Relaxed structures: amorphous Sb60In6Te29Se5

A learned potential made each cell by melting and quenching, and DFT then relaxed it at 0 K.

A cell of the glass, with its volume free (6 In, 60 Sb, 5 Se and 29 Te atoms), relaxed in r2SCAN+rVV10:
100
Lattice="14.8697 0 0 0 14.8697 0 0 0 14.8697" pbc="T T T"
Sb 4.164 10.775 0.037
Sb 14.744 4.69 0.219
Sb 7.044 9.974 0.442
Sb 2.761 6.204 0.527
Sb 12.884 8.653 0.576
Te 5.324 3.095 0.75
Sb 0.707 9.737 0.838
Sb 8.941 1.503 0.928
Sb 5.037 13.454 0.906
Sb 10.12 13.725 1.225
Sb 6.891 6.13 1.278
Te 9.234 7.772 1.391
Te 14.362 12.913 1.886
In 2.985 1.952 2.093
Se 0.364 2.548 2.12
Te 11.06 3.211 2.236
Sb 12.462 0.093 2.396
Te 13.527 6.458 2.447
Te 4.385 9.112 2.501
Se 7.592 11.48 2.587
Sb 6.677 1.093 2.744
Sb 1.778 7.826 2.731
Te 11.736 10.522 2.821
Sb 2.897 12.689 2.939
In 10.691 5.951 3.029
Se 7.715 5.014 3.504
Te 3.622 4.497 3.722
Sb 9.074 9.793 4.065
Te 3.22 0.229 4.376
Sb 13.911 9.375 4.353
Sb 14.281 3.127 4.492
Sb 0.429 11.995 4.465
Sb 4.764 11.12 4.553
Sb 6.094 3.269 4.717
Te 8.177 0.102 5.243
Te 11.785 12.842 5.268
Sb 10.465 1.667 5.425
Sb 6.638 8.194 5.522
Te 14.519 0.552 5.666
Sb 10.699 7.073 5.654
Sb 0.114 6.405 5.801
Se 2.68 10.259 5.852
Sb 1.764 3.996 6.03
Sb 9.452 11.669 6.358
Sb 8.2 5.883 6.48
Sb 4.023 7.183 6.618
In 5.092 1.008 6.943
Sb 12.541 5.201 6.935
Sb 12.156 0.047 7.174
Sb 13.602 10.091 7.168
Te 5.804 12.971 7.637
Te 9.798 3.315 7.691
Sb 4.977 4.706 7.7
Sb 1.007 8.235 7.791
Te 1.522 13.327 7.843
Sb 10.813 9.531 7.886
Sb 7.188 9.475 8.079
In 3.52 11.329 8.248
Sb 7.511 2.009 8.719
Te 0.265 2.917 8.684
Sb 8.465 7.078 9.144
Sb 4.529 8.773 9.121
Sb 13.888 12.458 9.094
In 2.827 3.989 9.505
Sb 12.408 6.554 9.454
Sb 9.003 14.616 9.716
Te 4.144 1.406 9.893
Te 1.561 6.727 10.136
Te 10.959 11.487 10.073
Sb 6.048 5.829 10.175
In 2.054 14.53 10.347
Sb 6.364 13.64 10.515
Sb 14.325 4.82 10.715
Sb 10.301 4.871 10.713
Sb 0.305 10.376 10.739
Sb 7.377 10.979 11.021
Te 11.886 2.506 11.174
Sb 7.358 3.436 11.266
Te 14.319 14.429 11.462
Sb 12.482 9.573 11.648
Te 3.297 12.409 11.754
Sb 4.971 9.69 11.988
Sb 9.207 8.516 12.092
Sb 9.505 1.105 12.241
Te 3.172 4.385 12.424
Te 6.571 7.558 12.922
Sb 5.157 1.852 12.986
Sb 0.512 12.18 12.992
Te 1.021 2.695 13.138
Te 13.936 6.924 13.16
Sb 10.422 6.123 13.39
Sb 11.234 13.94 13.398
Sb 1.729 8.092 13.511
Sb 8.906 11.19 13.463
Se 12.764 11.071 13.742
Te 7.011 14.456 13.651
Te 8.193 4.536 14.169
Sb 12.081 3.402 14.375
Sb 13.276 0.796 14.565
Te 2.927 0.119 14.659

A cell of the glass, with its volume free (6 In, 60 Sb, 5 Se and 29 Te atoms), relaxed in r2SCAN+rVV10:
100
Lattice="14.8844 0 0 0 14.8844 0 0 0 14.8844" pbc="T T T"
Te 12.121 14.832 0.231
Te 6.63 9.228 0.417
In 14.58 13.426 0.414
Sb 11.556 10.277 0.53
Sb 5.456 5.084 0.665
Sb 7.702 12.946 0.815
Sb 13.819 7.294 0.86
In 3.836 0.371 1.047
Te 9.657 4.951 0.95
Sb 12.363 3.284 1.197
Te 0.436 2.812 1.438
Sb 2.712 6.762 1.593
Sb 3.996 11.113 1.875
Sb 8.521 2.052 2.223
Te 13.511 11.418 2.172
Te 1.298 14.646 2.442
Sb 7.113 6.528 2.556
Sb 0.82 8.762 2.552
Sb 9.535 10.474 2.628
Te 5.663 13.593 2.705
Sb 9.787 14.408 2.84
Se 3.933 2.658 2.899
Sb 12.836 5.58 2.928
Sb 4.955 8.201 3.533
Sb 0.515 4.509 3.705
Sb 1.931 12.103 3.746
Te 10.152 7.939 3.809
Sb 6.207 1.955 4.039
Te 12.175 1.143 4.199
Te 9.493 3.543 4.501
Sb 11.384 11.463 4.693
Sb 6.898 4.685 4.79
Te 14.855 7.599 5.047
Te 6.799 10.003 5.128
Sb 8.397 14.591 5.334
In 3.128 2.743 5.542
Se 3.992 6.82 5.504
Sb 13.253 13.589 5.456
Te 3.85 13.235 5.598
Se 1.123 1.026 5.735
Sb 14.134 2.891 5.869
Sb 11.93 8.651 6.002
Sb 2.354 8.965 6.069
Te 11.887 5.597 6.394
Sb 9.306 12.16 6.555
Sb 10.448 1.209 6.705
Sb 7.91 7.259 6.809
Te 0.245 11.271 6.789
Te 1.4 4.569 7.428
Sb 5.143 10.362 7.403
Sb 5.286 3.087 7.45
In 1.849 13.787 7.509
Se 9.789 8.857 7.695
Sb 11.595 13.623 7.821
Sb 6.179 14.48 7.87
Sb 14.53 6.906 8.261
Te 8.284 4.891 8.537
Sb 4 5.625 8.492
Te 6.236 8.133 8.938
Sb 2.14 8.272 8.934
Sb 11.075 4.795 8.981
Te 8.328 1.113 9.06
Te 13.557 1.616 9.116
Sb 4.06 1.11 9.224
Sb 6.398 12.085 9.511
Sb 0.633 10.675 9.566
Sb 14.807 14.043 9.569
Te 12.704 9.026 9.834
Sb 9.266 11.71 9.816
Te 3.08 12.118 9.91
Sb 1.055 3.114 10.124
Sb 10.348 7.353 10.187
Sb 14.225 5.357 10.668
Te 3.718 4.915 11.204
Sb 9.075 14.295 11.208
Sb 5.538 2.239 11.51
Sb 1.875 14.496 11.651
In 4.035 9.543 11.763
Te 12.55 12.666 11.775
Sb 1.06 7.214 12.101
Te 10.667 2.729 12.161
Sb 6.384 14.286 12.192
In 12.554 0.615 12.272
Te 9.071 10.222 12.275
Sb 7.956 6.27 12.377
Sb 13.558 8.867 12.6
Te 0.234 1.732 12.825
Sb 11.674 6.727 12.761
Sb 1.114 12.16 13.189
Sb 12.912 4.168 13.371
Sb 6.18 11.435 13.365
Sb 5.494 7.26 13.563
Te 3.839 2.373 13.784
Sb 10.592 12.57 13.845
Sb 7.745 3.871 14.051
Se 7.491 0.302 14.432
Sb 3.686 12.722 14.424
Sb 0.817 5.459 14.523
Sb 9.518 7.513 14.463
Te 2.559 9.121 14.856

A cell of the glass, with its volume free (6 In, 60 Sb, 5 Se and 29 Te atoms), relaxed in r2SCAN+rVV10:
100
Lattice="14.8784 0 0 0 14.8784 0 0 0 14.8784" pbc="T T T"
Sb 9.039 7.218 0
Sb 13.276 5.247 0.184
Sb 10.034 9.921 0.205
Sb 3.303 14.719 0.261
Sb 4.274 6.536 0.529
Sb 13.558 14.717 0.659
Sb 0.616 8.586 0.848
Sb 2.501 4.304 0.855
Se 6.26 2.916 1.111
Sb 4.041 11.121 1.223
Sb 7.313 14.079 1.348
Sb 12.25 2.804 1.452
Te 6.267 9.465 1.592
Te 11.46 6.839 1.731
Sb 0.469 5.984 2.103
Sb 8.487 11.5 2.181
Sb 0.507 13.314 2.358
Sb 9.912 4.182 2.484
Sb 13.183 11.368 2.485
Te 11.02 13.231 2.573
Sb 2.11 9.771 3.004
Te 8.834 1.475 3.419
Sb 4.242 7.781 3.411
Sb 3.648 3.567 3.484
Sb 1.865 1.293 3.719
Te 14.321 3.227 3.672
Te 6.965 5.658 3.726
Te 4.486 14.496 3.81
Te 9.285 8.721 3.867
In 6.403 2.704 4.817
Te 13.944 8.161 4.805
Sb 11.628 9.92 4.929
Sb 2.666 5.783 5.045
Te 10.903 4.847 5.095
In 12.651 1.698 5.335
Sb 4.364 12.15 5.339
Te 7.734 12.542 5.345
Sb 10.541 13.017 5.58
Te 13.897 14.024 5.738
Sb 8.705 6.573 5.763
Sb 1.585 11.47 5.773
Sb 9.859 1.1 6.033
Sb 5.175 8.881 5.966
Sb 1.575 0.193 6.426
Sb 13.779 5.79 6.4
Sb 5.201 5.929 6.571
Sb 2.336 8.822 6.613
Sb 8.484 3.714 7.118
In 7.898 10.012 7.1
Sb 7.043 14.842 7.167
Sb 4.23 2.647 7.603
Se 13.226 2.737 7.746
Sb 11.051 9.343 7.698
Te 13.675 10.38 7.984
In 4.541 13.335 8.073
Se 0.747 6.216 8.25
Te 11.793 6.705 8.275
Sb 11.99 0.332 8.507
Se 10.339 12.633 8.452
Te 1.838 12.173 8.624
Sb 0.763 1.85 8.688
Te 6.699 2.487 8.986
Sb 10.477 4.016 9.228
In 2.727 4.598 9.25
Te 4.621 6.784 9.299
Sb 2.957 9.558 9.324
Te 6.349 11.37 9.418
Sb 8.178 13.587 9.564
Te 3.575 0.754 9.718
Sb 8.129 7.817 10.148
Sb 0.37 8.377 10.157
Sb 14.327 14.625 10.255
Sb 12.852 11.69 10.435
Te 10.222 1.43 10.57
Sb 10.469 9.621 10.828
Sb 8.562 5.148 11.076
Te 13.584 4.061 11.229
Se 14.787 10.59 11.735
Te 3.583 12.081 11.77
Sb 1.516 4.181 11.891
Te 12.186 7.882 12.144
Sb 13.02 1.521 12.29
Te 4.888 4.125 12.263
Te 6.627 0.271 12.425
Sb 0.981 6.861 12.673
Te 7.125 8.481 12.66
Sb 1.942 14.23 12.652
Sb 3.712 7.637 12.792
Sb 8.971 11.182 12.791
Sb 10.627 5.681 12.989
Te 11.486 12.653 13.201
Sb 2.518 10.077 13.836
In 4.774 1.946 14.025
Sb 9.024 14.877 13.984
Sb 5.487 13.081 14.186
Te 0.327 1.81 14.281
Te 9.854 2.703 14.313
Sb 0.336 12.52 14.442
Sb 6.582 4.978 14.462
Sb 13.007 10.485 14.543

A cell of the glass, with its volume free (6 In, 60 Sb, 5 Se and 29 Te atoms), relaxed in r2SCAN+rVV10:
100
Lattice="14.8587 0 0 0 14.8587 0 0 0 14.8587" pbc="T T T"
Te 13.273 1.433 0.14
Sb 11.649 9.533 0.064
Sb 5.823 3.583 0.169
Te 9.702 13.583 0.283
Te 3.732 1.666 0.465
Sb 6.916 14.244 0.468
Te 6.248 10.211 0.846
Sb 2.52 6.429 0.922
Sb 2.231 12.71 1.175
Te 14.205 9.074 1.384
Sb 10.194 1.262 1.764
Te 8.682 7.363 1.956
Sb 12.617 6.249 2.08
Sb 13.007 13.399 2.088
Sb 0.054 0.768 2.344
Sb 1.218 4.169 2.339
In 4.478 8.385 2.302
Sb 7.353 1.529 2.402
Te 5.501 5.369 2.511
Sb 10.65 10.59 2.742
Te 2.393 10.452 2.881
Sb 8.317 4.736 3.248
Sb 11.359 3.833 3.274
Te 4.306 14.226 3.323
Sb 6.287 11.305 3.468
Sb 13.373 10.988 3.65
Sb 3.569 3.386 3.83
Sb 10.636 8.057 3.958
Sb 8.725 12.818 4.004
Sb 11.326 14.802 4.09
Sb 13.323 2.045 4.43
Sb 14.768 5.579 4.503
Te 6.502 8.677 4.638
Sb 6.702 0.024 4.786
Te 1.967 7.594 4.779
Sb 3.81 11.926 5.184
Te 1.917 1.64 5.668
Se 5.749 3.269 5.938
Sb 3.692 5.409 5.938
Sb 8.837 5.967 5.864
Sb 11.608 5.031 6.064
Te 1.029 12.425 6.178
Te 9.123 1.454 6.258
Sb 12.872 8.671 6.279
Sb 9.244 11.414 6.501
Te 12.139 11.41 6.487
In 0.743 9.544 6.6
Sb 1.149 4.177 6.878
Sb 4.542 9.146 6.871
In 4.263 1.597 7.463
Sb 7.79 3.847 7.538
Te 12.509 14.669 7.506
In 11.648 2.558 7.579
Te 4.876 13.591 7.568
In 9.67 13.936 7.896
Sb 6.669 10.342 8.436
Sb 2.238 12.697 8.782
Te 5.97 5.988 9
Te 0.687 6.773 8.972
Sb 8.192 7.921 8.994
Te 2.316 9.769 9.014
Sb 0.043 0.563 9.189
Te 11.331 5.967 9.153
Sb 12.842 8.294 9.193
Se 10.442 9.915 9.349
Se 13.881 2.981 9.412
Te 3.137 3.512 9.353
Te 6.595 1.618 9.487
Te 14.251 11.917 9.924
Sb 10.023 2.569 10.18
Se 8.887 13.335 10.367
Te 5.469 10.797 10.937
Sb 2.62 1.383 11.093
Sb 6.075 4.015 11.119
Sb 5.14 14.717 11.194
Sb 0.586 5.407 11.432
Sb 11.08 11.406 11.363
Sb 13.403 14.286 11.354
Sb 4.529 8.217 11.555
Sb 12.468 2.634 11.662
Sb 8.866 4.69 11.746
Sb 9.019 8.022 11.808
Se 2.481 12.996 12.013
Sb 9.594 0.373 12.106
Sb 12.646 5.435 12.128
In 0.763 10.742 12.204
Te 12.896 9.108 12.28
Sb 6.949 1.209 13.078
Te 9.008 10.615 13.13
Te 6.675 7.284 13.272
Sb 0.541 14.577 13.408
Sb 1.976 2.994 13.469
Sb 3.868 5.176 13.503
Sb 2.917 9.386 13.667
Sb 0.486 7.184 13.823
Sb 4.179 12.012 13.952
Te 9.605 3.333 14.097
Sb 13.995 4.755 14.714
Sb 14.628 12.039 14.66
Sb 10.635 6.747 14.811

A cell of the glass, with its volume free (6 In, 60 Sb, 5 Se and 29 Te atoms), relaxed in r2SCAN+rVV10:
100
Lattice="14.9264 0 0 0 14.9264 0 0 0 14.9264" pbc="T T T"
Te 2.681 7.07 0.065
In 2.756 2.864 0.208
Se 5.157 3.962 0.185
In 9.391 4.466 0.245
Sb 12.427 6.94 0.314
Sb 8.809 8.488 0.503
Sb 11.002 13.182 0.69
Sb 5.39 7.143 0.866
Te 14.137 0.891 0.958
Se 5.055 9.749 1.246
Te 3.419 0.388 1.414
Sb 0.926 9.818 1.406
Te 0.502 4.023 1.467
Sb 7.386 10.794 1.612
Te 11.647 3.545 1.849
In 10.409 0.883 1.905
Sb 6.104 2.523 2.173
Sb 14.148 11.882 2.466
Sb 7.717 4.962 2.561
Sb 1.737 6.276 2.57
Sb 14.151 7.801 2.573
Te 10.066 7.535 2.898
Sb 3.135 11.816 2.991
In 1.074 0.538 3.119
Sb 11.835 10.082 3.206
Sb 9.973 12.318 3.623
Sb 5.576 6.53 3.699
Te 5.514 13.346 3.723
Sb 4.139 3.969 3.795
Te 8.492 1.329 4.083
Te 12.117 14.213 4.087
Te 7.832 9.784 4.283
Sb 11.787 4.906 4.425
Sb 0.919 12.959 4.517
Sb 0.938 3.097 4.557
Te 3.766 9.794 4.901
Sb 8.995 4.189 5.045
Sb 0.149 9.046 5.496
Sb 13.082 2.56 5.61
Sb 6.089 11.46 5.787
Sb 3.634 14.91 5.848
Sb 12.248 9.333 5.972
Sb 10.493 0.529 6.133
Te 8.015 6.758 6.173
Te 8.983 12.919 6.421
Sb 4.855 3.43 6.534
Sb 6.199 0.904 6.896
Te 3.209 6.665 6.947
Sb 12.824 11.921 6.997
Sb 0.331 6.652 7.142
Te 2.232 2.26 7.153
Te 11.958 6.226 7.437
In 2.104 10.345 7.357
Te 14.565 0.068 7.816
Te 8.936 3.044 7.785
Te 3.28 13.032 7.979
Sb 12.574 3.61 8.371
Sb 9.197 5.897 8.525
Te 5.751 8.87 8.496
Te 9.603 9.463 8.501
Te 11.955 0.21 8.907
Sb 10.717 12.194 9.004
Sb 3.611 4.902 9.158
Sb 14.291 10.918 9.277
Se 14.834 4.009 9.533
Sb 5.098 1.202 9.56
Sb 0.212 8.111 9.678
Sb 7.429 10.825 9.681
Sb 6.383 5.452 9.817
Sb 0.825 13.504 9.943
Sb 3.495 9.597 10.04
Sb 9.373 1.727 10.65
Sb 6.841 14.194 10.716
Sb 10.762 4.307 11.034
Sb 12.818 7 11.006
Sb 4.646 12.292 11.051
Sb 6.71 2.936 11.249
Te 2.791 6.752 11.207
Sb 12.393 11.428 11.393
In 14.624 2.436 11.648
Sb 10.856 9.046 11.751
Te 13.768 14.652 11.866
Sb 3.067 14.643 12.043
Te 2.346 2.957 12.368
Sb 5.522 6.277 12.422
Se 1.658 10.998 12.444
Se 5.385 8.86 12.472
Sb 7.623 10.219 12.653
Te 8.933 5.894 12.757
Sb 10.798 0.797 13.115
Sb 5.71 0.13 13.234
Te 12.46 3.529 13.16
Sb 14.559 7.053 13.294
Te 9.468 13.073 13.256
Sb 14.558 9.931 13.689
Sb 5.465 12.193 13.822
Sb 2.375 12.932 14.298
Te 8.537 1.793 14.648
Sb 11.353 9.557 14.629
Sb 14.152 13.29 14.756

A cell of the glass, with its volume free (6 In, 60 Sb, 5 Se and 29 Te atoms), relaxed in r2SCAN+rVV10:
100
Lattice="14.948 0 0 0 14.948 0 0 0 14.948" pbc="T T T"
In 0.307 4.746 0.092
Sb 3.985 9.134 0.142
Sb 11.048 7.241 0.719
Sb 1.993 11.135 0.78
Sb 6.495 3.385 0.969
Sb 6.144 10.864 0.991
Sb 11.878 13.933 1.023
Te 14.49 7.522 1.096
Te 14.696 14.27 1.206
Sb 6.107 6.277 1.322
Te 8.299 13.737 1.317
Sb 3.74 0.089 1.497
Se 13.662 3.713 2.029
Sb 9.959 1.004 2.149
Te 10.544 10.297 2.515
Te 10.203 5.23 2.684
Te 3.683 12.512 2.753
Te 3.305 5.17 2.944
In 14.761 1.53 2.989
Sb 2.813 7.958 3.278
Sb 8.029 7.056 3.352
Te 7.523 2.972 3.578
Sb 14.377 11.153 3.611
Sb 11.869 12.606 3.641
Te 2.543 1.587 3.66
In 7.905 11.328 4.052
Sb 6.619 0.338 4.224
Sb 14.754 5.297 4.188
Te 5.332 8.872 4.209
Sb 11.109 8.476 4.672
Te 9.186 14.348 4.982
Te 13.169 0.762 5.23
Sb 11.071 2.684 5.25
Sb 4.753 4.5 5.29
Sb 0.818 13.092 5.252
Sb 2.709 10.923 5.598
Sb 4.972 12.795 5.716
Sb 6.53 6.721 5.818
Te 1.499 7.557 5.785
Sb 13.557 9.501 5.839
Sb 12.292 5.257 5.861
Sb 0.874 3.283 6.073
Te 9.292 9.505 6.549
Sb 5.674 1.513 6.877
Se 3.676 14.625 7.008
Sb 2.725 5.241 7.205
Sb 12.23 11.621 7.215
Te 7.632 4.174 7.391
Sb 9.06 12.536 7.632
Te 6.407 11.37 7.821
Te 14.684 12.839 7.858
Sb 9.929 2.118 7.971
Te 13.975 4.415 8.028
Sb 3.249 10.42 8.353
Sb 10.256 6.462 8.727
Te 4.886 7.523 8.742
Sb 7.418 0.079 8.775
Te 12.153 0.328 8.912
Te 3.896 2.914 8.885
Sb 12.834 7.715 9.254
In 5.825 4.953 9.486
Sb 2.916 13.008 9.563
Sb 1.088 9.329 9.928
Sb 12.153 10.468 9.876
Sb 9.274 10.636 9.934
Sb 10.487 3.946 10.122
Sb 5.714 13.129 10.232
Sb 13.139 2.603 10.46
Te 0.99 1.113 10.678
Sb 7.079 2.061 10.892
Sb 1.76 3.854 10.935
Sb 2.99 7.264 10.891
Te 8.858 7.675 10.885
In 11.744 14.104 11.555
Te 4.786 0.646 11.817
Sb 2.368 11.177 11.813
Sb 9.182 12.908 11.842
Se 5.775 5.344 12.106
Te 14.239 12.708 12.072
Sb 13.248 7.221 12.159
Sb 4.574 9.328 12.21
Se 14.57 4.611 12.368
Sb 8.437 5.293 12.562
Sb 8.755 0.936 12.936
Te 11.485 9.41 13.109
Te 12.333 1.478 13.154
Sb 3.526 3.419 13.241
In 0.085 0.481 13.36
Te 11.549 5.34 13.594
Sb 7.657 9.882 13.635
Sb 0.543 8.763 13.715
Sb 5.476 12.486 13.66
Sb 2.76 13.378 14.072
Sb 13.614 10.907 14.25
Sb 6.374 0.193 14.367
Te 2.838 5.893 14.395
Sb 9.8 11.735 14.385
Se 1.631 2.269 14.713
Sb 8.282 7.274 14.658
Sb 9.174 3.101 14.847
